Relaxed structures from a DFT study of CH3NC(CH2)O adsorbed on Ru(10-11)

They can include metastable forms and reference structures, such as a clean host or a free molecule. Learned potentials proposed many of the starting structures, and made any amorphous part.

A slab (C3H5NORu56), relaxed in rev-vdW-DF2 with the first 28 atoms held:
66
Lattice="9.7555 0 0 -4.8777 9.4871 0 0 0 22.5" pbc="T T F"
Ru 3.493 0 6
Ru 8.371 1.355 6
Ru 3.493 2.711 6
Ru -1.385 4.066 6
Ru 3.493 5.421 6
Ru -1.385 6.777 6
Ru 3.493 8.132 6
Ru 0.866 0 6.343
Ru 5.743 1.355 6.343
Ru 0.866 2.711 6.343
Ru 5.744 4.066 6.343
Ru 0.866 5.421 6.343
Ru 5.744 6.777 6.343
Ru 0.866 8.132 6.343
Ru 7.241 0 8.058
Ru 2.363 1.355 8.058
Ru 7.241 2.711 8.058
Ru 2.363 4.066 8.058
Ru -2.515 5.421 8.058
Ru 2.363 6.777 8.058
Ru -2.515 8.132 8.058
Ru 4.614 0 8.401
Ru -0.264 1.355 8.401
Ru 4.614 2.711 8.401
Ru -0.264 4.066 8.401
Ru 4.614 5.421 8.401
Ru -0.264 6.777 8.401
Ru 4.614 8.132 8.401
Ru 1.216 0.014 10.119
Ru 1.228 2.708 10.13
Ru 1.227 8.137 10.144
Ru 6.105 1.36 10.166
Ru 6.099 4.072 10.155
Ru 1.214 5.424 10.152
Ru 6.096 6.791 10.15
Ru 8.346 0.004 10.488
Ru 3.472 1.373 10.491
Ru 8.356 2.719 10.479
Ru 3.475 4.049 10.513
Ru -1.412 5.421 10.48
Ru 3.465 6.786 10.482
Ru -1.401 8.147 10.486
Ru 0.176 1.355 12.132
Ru 0.158 4.066 12.138
Ru 5.003 5.449 12.136
Ru 0.133 6.767 12.137
Ru 5.046 8.148 12.147
Ru 5.054 2.698 12.188
Ru 0.111 9.481 12.167
Ru 7.297 1.324 12.448
Ru 7.267 4.124 12.422
Ru 2.34 5.455 12.42
Ru -2.534 6.768 12.419
Ru 2.362 8.122 12.422
Ru 2.352 2.76 12.536
Ru -2.528 9.457 12.535
N 3.911 0.411 13.896
C 4.018 1.841 14.145
C 5.331 2.417 14.324
O 2.914 2.478 14.474
H 6.127 1.709 14.62
H 5.369 3.369 14.862
H -0.952 8.04 14.888
C -0.873 9.106 15.139
H 0.096 9.288 15.633
H -1.688 9.387 15.827

A slab (C3H5NORu56), relaxed in rev-vdW-DF2 with the first 28 atoms held:
66
Lattice="9.7555 0 0 -4.8777 9.4871 0 0 0 22.5" pbc="T T F"
Ru 3.493 0 6
Ru 8.371 1.355 6
Ru 3.493 2.711 6
Ru -1.385 4.066 6
Ru 3.493 5.421 6
Ru -1.385 6.777 6
Ru 3.493 8.132 6
Ru 0.866 0 6.343
Ru 5.743 1.355 6.343
Ru 0.866 2.711 6.343
Ru 5.744 4.066 6.343
Ru 0.866 5.421 6.343
Ru 5.744 6.777 6.343
Ru 0.866 8.132 6.343
Ru 7.241 0 8.058
Ru 2.363 1.355 8.058
Ru 7.241 2.711 8.058
Ru 2.363 4.066 8.058
Ru -2.515 5.421 8.058
Ru 2.363 6.777 8.058
Ru -2.515 8.132 8.058
Ru 4.614 0 8.401
Ru -0.264 1.355 8.401
Ru 4.614 2.711 8.401
Ru -0.264 4.066 8.401
Ru 4.614 5.421 8.401
Ru -0.264 6.777 8.401
Ru 4.614 8.132 8.401
Ru 6.104 1.353 10.127
Ru 1.228 2.713 10.148
Ru 6.092 4.068 10.149
Ru 1.233 8.153 10.146
Ru 1.233 0.005 10.181
Ru 1.217 5.435 10.152
Ru 6.103 6.785 10.15
Ru 8.345 0.012 10.466
Ru 3.471 1.359 10.485
Ru 8.347 2.721 10.481
Ru 3.46 4.066 10.482
Ru -1.412 5.436 10.481
Ru 3.466 6.777 10.473
Ru -1.408 8.14 10.487
Ru 0.101 1.409 12.148
Ru 5.041 2.692 12.145
Ru 0.126 4.098 12.129
Ru 4.998 5.405 12.129
Ru 0.159 6.805 12.146
Ru 4.997 8.095 12.112
Ru 5.027 0.013 12.152
Ru 2.369 2.758 12.422
Ru 7.208 4.094 12.418
Ru 2.339 5.41 12.42
Ru -2.508 6.738 12.419
Ru 2.33 8.126 12.534
Ru 2.362 0.005 12.552
Ru 7.224 1.378 12.562
N 8.841 1.232 13.98
O 4.016 8.367 13.963
C 9.564 0.037 14.093
C -3.652 9.462 14.48
H -1.205 3.169 14.731
H 1.603 0.857 15.01
H -3.389 8.524 14.984
C -0.785 2.212 15.073
H 0.266 2.378 15.355
H 8.404 1.858 15.95

A slab (C3H5NORu56), relaxed in rev-vdW-DF2 with the first 28 atoms held:
66
Lattice="9.7555 0 0 -4.8777 9.4871 0 0 0 22.5" pbc="T T F"
Ru 3.493 0 6
Ru 8.371 1.355 6
Ru 3.493 2.711 6
Ru -1.385 4.066 6
Ru 3.493 5.421 6
Ru -1.385 6.777 6
Ru 3.493 8.132 6
Ru 0.866 0 6.343
Ru 5.743 1.355 6.343
Ru 0.866 2.711 6.343
Ru 5.744 4.066 6.343
Ru 0.866 5.421 6.343
Ru 5.744 6.777 6.343
Ru 0.866 8.132 6.343
Ru 7.241 0 8.058
Ru 2.363 1.355 8.058
Ru 7.241 2.711 8.058
Ru 2.363 4.066 8.058
Ru -2.515 5.421 8.058
Ru 2.363 6.777 8.058
Ru -2.515 8.132 8.058
Ru 4.614 0 8.401
Ru -0.264 1.355 8.401
Ru 4.614 2.711 8.401
Ru -0.264 4.066 8.401
Ru 4.614 5.421 8.401
Ru -0.264 6.777 8.401
Ru 4.614 8.132 8.401
Ru 6.11 1.365 10.149
Ru 6.108 4.072 10.146
Ru 6.093 6.78 10.149
Ru 1.223 0.009 10.159
Ru 1.219 2.717 10.158
Ru 1.227 5.428 10.155
Ru 1.215 8.142 10.15
Ru 8.367 0.022 10.495
Ru 3.467 1.358 10.473
Ru -1.381 2.713 10.479
Ru 3.464 4.068 10.476
Ru -1.39 5.412 10.494
Ru 3.464 6.782 10.486
Ru -1.41 8.139 10.482
Ru 5.027 0.018 12.133
Ru 4.995 2.712 12.12
Ru 5.021 5.416 12.134
Ru 0.13 6.804 12.139
Ru 5.011 8.114 12.139
Ru 0.127 1.346 12.171
Ru 0.132 4.104 12.197
Ru 2.414 2.702 12.432
Ru 2.382 5.472 12.431
Ru -2.538 6.774 12.419
Ru 2.343 8.144 12.422
Ru -2.49 9.455 12.427
Ru 7.213 1.315 12.495
Ru 7.202 4.133 12.498
N 7.817 2.738 13.935
C -0.493 2.813 14.072
O 0.17 1.672 14.197
C 0.134 4.071 14.376
H -0.5 4.882 14.744
H 1.115 4.002 14.858
H 6.051 2.611 15.086
C 7.133 2.688 15.249
H 7.485 1.811 15.815
H 7.35 3.601 15.828

A slab (C3H5NORu56), relaxed in rev-vdW-DF2 with the first 28 atoms held:
66
Lattice="9.7555 0 0 -4.8777 9.4871 0 0 0 22.5" pbc="T T F"
Ru 3.493 0 6
Ru 8.371 1.355 6
Ru 3.493 2.711 6
Ru -1.385 4.066 6
Ru 3.493 5.421 6
Ru -1.385 6.777 6
Ru 3.493 8.132 6
Ru 0.866 0 6.343
Ru 5.743 1.355 6.343
Ru 0.866 2.711 6.343
Ru 5.744 4.066 6.343
Ru 0.866 5.421 6.343
Ru 5.744 6.777 6.343
Ru 0.866 8.132 6.343
Ru 7.241 0 8.058
Ru 2.363 1.355 8.058
Ru 7.241 2.711 8.058
Ru 2.363 4.066 8.058
Ru -2.515 5.421 8.058
Ru 2.363 6.777 8.058
Ru -2.515 8.132 8.058
Ru 4.614 0 8.401
Ru -0.264 1.355 8.401
Ru 4.614 2.711 8.401
Ru -0.264 4.066 8.401
Ru 4.614 5.421 8.401
Ru -0.264 6.777 8.401
Ru 4.614 8.132 8.401
Ru 1.219 0.012 10.149
Ru 1.215 2.723 10.102
Ru 1.235 5.42 10.139
Ru 1.219 8.131 10.15
Ru 6.101 1.364 10.152
Ru 6.105 4.078 10.167
Ru 6.099 6.785 10.151
Ru 8.341 0.01 10.481
Ru 3.467 1.38 10.505
Ru -1.396 2.716 10.481
Ru 3.471 4.053 10.488
Ru -1.411 5.43 10.492
Ru 3.475 6.781 10.487
Ru -1.412 8.133 10.484
Ru 0.164 1.368 12.129
Ru 0.171 4.065 12.127
Ru 5.014 5.452 12.143
Ru 0.171 6.772 12.146
Ru 5.005 8.153 12.14
Ru 0.133 9.476 12.137
Ru 5.048 2.736 12.172
Ru 7.271 1.312 12.418
Ru -2.512 6.811 12.419
Ru 2.341 8.152 12.425
Ru -2.535 9.465 12.422
Ru 7.279 4.093 12.461
Ru 2.34 5.453 12.524
Ru 2.318 2.682 12.593
O 3.932 4.969 13.913
C 4.157 3.656 14.192
C 5.531 3.201 14.28
N 3.061 2.887 14.457
H 6.259 4.005 14.534
H 5.717 2.282 14.841
H 3.842 0.946 14.911
C 3.198 1.739 15.346
H 2.202 1.312 15.516
H 3.622 2.059 16.313

A slab (C3H5NORu56), relaxed in rev-vdW-DF2 with the first 28 atoms held:
66
Lattice="9.7555 0 0 -4.8777 9.4871 0 0 0 22.5" pbc="T T F"
Ru 3.493 0 6
Ru 8.371 1.355 6
Ru 3.493 2.711 6
Ru -1.385 4.066 6
Ru 3.493 5.421 6
Ru -1.385 6.777 6
Ru 3.493 8.132 6
Ru 0.866 0 6.343
Ru 5.743 1.355 6.343
Ru 0.866 2.711 6.343
Ru 5.744 4.066 6.343
Ru 0.866 5.421 6.343
Ru 5.744 6.777 6.343
Ru 0.866 8.132 6.343
Ru 7.241 0 8.058
Ru 2.363 1.355 8.058
Ru 7.241 2.711 8.058
Ru 2.363 4.066 8.058
Ru -2.515 5.421 8.058
Ru 2.363 6.777 8.058
Ru -2.515 8.132 8.058
Ru 4.614 0 8.401
Ru -0.264 1.355 8.401
Ru 4.614 2.711 8.401
Ru -0.264 4.066 8.401
Ru 4.614 5.421 8.401
Ru -0.264 6.777 8.401
Ru 4.614 8.132 8.401
Ru 1.233 0.013 10.143
Ru 1.239 2.726 10.135
Ru 6.093 4.067 10.144
Ru 6.11 6.769 10.138
Ru 6.101 1.356 10.162
Ru 1.208 5.433 10.151
Ru 1.237 8.144 10.177
Ru 8.355 0.009 10.467
Ru 3.459 1.359 10.489
Ru 8.35 2.707 10.484
Ru 3.466 4.071 10.492
Ru -1.404 5.431 10.484
Ru 3.474 6.783 10.478
Ru -1.405 8.138 10.488
Ru 4.958 0.004 12.144
Ru 5.03 2.702 12.139
Ru 0.134 4.104 12.131
Ru 5.001 5.404 12.133
Ru 0.159 6.806 12.143
Ru 5.022 8.095 12.086
Ru 0.121 1.46 12.183
Ru 2.381 2.772 12.435
Ru 7.213 4.063 12.416
Ru 2.346 5.436 12.423
Ru -2.493 6.704 12.415
Ru 7.204 1.392 12.501
Ru 2.391 8.109 12.518
Ru -2.571 9.443 12.523
N -4.208 8.82 13.925
O 8.085 0.039 13.974
C 9.436 0.366 13.978
C 0.089 1.685 14.363
H -0.676 2.38 14.717
H 1.072 1.785 14.832
H -3.296 7.221 14.96
C -4.023 8.027 15.15
H 4.777 7.573 15.46
H -3.64 8.672 15.959
